Relaxed surfaces of Nb2Al7Ta4 (R-3m)

Miller indices refer to the conventional cell with roughly a = 5.1 Å, c = 27.7 Å. A slab's termination, or an adsorbate's site, needn't be the most stable one. Unless it was free, the lattice is the bulk crystal's, which may come from another functional.

A (0001) slab (7 Al, 2 Nb and 4 Ta atoms), relaxed in r2SCAN with the first 6 atoms held:
13
Lattice="5.1287 0 0 -2.5644 4.4416 0 0 0 22.4806" pbc="T T F"
Al 1.266 0.731 10.143
Al 3.862 0.731 10.143
Al 2.564 2.979 10.143
Ta 0 2.961 11.311
Ta 0 0 12.611
Ta 2.564 1.481 12.563
Nb 0 0 7.728
Al 2.564 1.481 7.7
Nb 0 2.961 8.638
Ta 0 2.961 13.921
Al 1.284 0.741 15.038
Al 3.845 0.741 15.038
Al 2.564 2.959 15.038

A (0001) slab (7 Al, 2 Nb and 4 Ta atoms), relaxed in r2SCAN with the first 6 atoms held:
13
Lattice="5.1287 0 0 -2.5644 4.4416 0 0 0 22.4806" pbc="T T F"
Nb 0 0 6.478
Al 2.564 1.481 6.45
Nb 0 2.961 7.388
Al 1.266 0.731 8.893
Al 3.862 0.731 8.893
Al 2.564 2.979 8.893
Ta 0 2.961 10.182
Ta 0 0 11.338
Ta 2.564 1.481 11.303
Ta 0 2.961 12.751
Al 1.282 0.74 13.805
Al 3.846 0.74 13.805
Al 2.564 2.961 13.805

A (0001) slab (7 Al, 2 Nb and 4 Ta atoms), relaxed in r2SCAN with the first 7 atoms held:
13
Lattice="5.1287 0 0 -2.5644 4.4416 0 0 0 22.4806" pbc="T T F"
Al 1.284 0.741 6.192
Al 3.845 0.741 6.192
Al 2.564 2.959 6.192
Ta 0 2.961 7.31
Ta 0 0 8.62
Ta 2.564 1.481 8.668
Ta 0 2.961 9.92
Al 1.263 0.729 11.131
Al 3.865 0.729 11.131
Al 2.564 2.983 11.131
Nb 0 2.961 12.617
Nb 0 0 13.535
Al 2.564 1.481 13.563

A (0001) slab with H added as an adsorbate (21 Al, 1 H, 6 Nb and 12 Ta atoms), relaxed in r2SCAN with the first 21 atoms held:
40
Lattice="0 8.8832 0 -7.6931 4.4416 0 0 0 22.4806" pbc="T T F"
Al -1.284 0.741 6.192
Al -2.564 2.959 6.192
Al -6.409 5.183 6.192
Al -3.848 5.183 6.192
Al -1.281 5.183 6.192
Al -5.129 7.401 6.192
Al 0 7.401 6.192
Al -6.412 9.624 6.192
Al -3.845 9.624 6.192
Ta -5.129 2.961 7.31
Ta 0 2.961 7.31
Ta -2.564 7.403 7.31
Ta 0 0 8.62
Ta -2.564 4.442 8.62
Ta -5.129 8.883 8.62
Ta -2.564 1.481 8.668
Ta -5.129 5.922 8.668
Ta 0 5.922 8.668
Ta -5.129 2.961 9.92
Ta 0 2.961 9.92
Ta -2.564 7.403 9.92
Al -1.263 0.735 11.113
Al -2.558 2.986 11.13
Al -6.429 5.177 11.114
Al -3.827 5.172 11.114
Al -1.3 5.173 11.131
Al -5.134 7.428 11.131
Al 0.001 7.427 11.14
Al -6.392 9.615 11.131
Al -3.864 9.613 11.115
Nb -2.583 7.386 12.621
Nb -5.11 11.826 12.62
Nb -7.691 7.344 12.703
Nb -7.69 4.508 13.527
Nb -2.595 4.458 13.533
Al -5.075 5.916 13.543
Nb -5.097 8.902 13.536
Al -2.613 10.356 13.544
Al -0.001 5.909 13.553
H -7.657 6.229 14.306

A (0001) slab with H added as an adsorbate (21 Al, 1 H, 6 Nb and 12 Ta atoms), relaxed in r2SCAN with the first 21 atoms held:
40
Lattice="0 8.8832 0 -7.6931 4.4416 0 0 0 22.4806" pbc="T T F"
Al -1.284 0.741 6.192
Al -2.564 2.959 6.192
Al -6.409 5.183 6.192
Al -3.848 5.183 6.192
Al -1.281 5.183 6.192
Al -5.129 7.401 6.192
Al 0 7.401 6.192
Al -6.412 9.624 6.192
Al -3.845 9.624 6.192
Ta -5.129 2.961 7.31
Ta 0 2.961 7.31
Ta -2.564 7.403 7.31
Ta 0 0 8.62
Ta -2.564 4.442 8.62
Ta -5.129 8.883 8.62
Ta -2.564 1.481 8.668
Ta -5.129 5.922 8.668
Ta 0 5.922 8.668
Ta -5.129 2.961 9.92
Ta 0 2.961 9.92
Ta -2.564 7.403 9.92
Al -1.274 0.735 11.117
Al -2.566 2.984 11.127
Al -6.419 5.177 11.118
Al -3.826 5.172 11.127
Al -1.301 5.169 11.127
Al -5.127 7.425 11.127
Al 0 7.413 11.118
Al -6.392 9.611 11.127
Al -3.867 9.614 11.127
Nb -5.13 2.962 12.614
Nb -7.692 7.396 12.613
Nb -2.558 7.405 12.613
Nb -2.566 4.442 13.53
Nb -5.13 8.885 13.53
Nb -0.004 0.002 13.616
Al -2.573 1.485 13.555
Al -5.121 5.926 13.555
Al 0 5.913 13.555
H -0.002 0.001 15.421
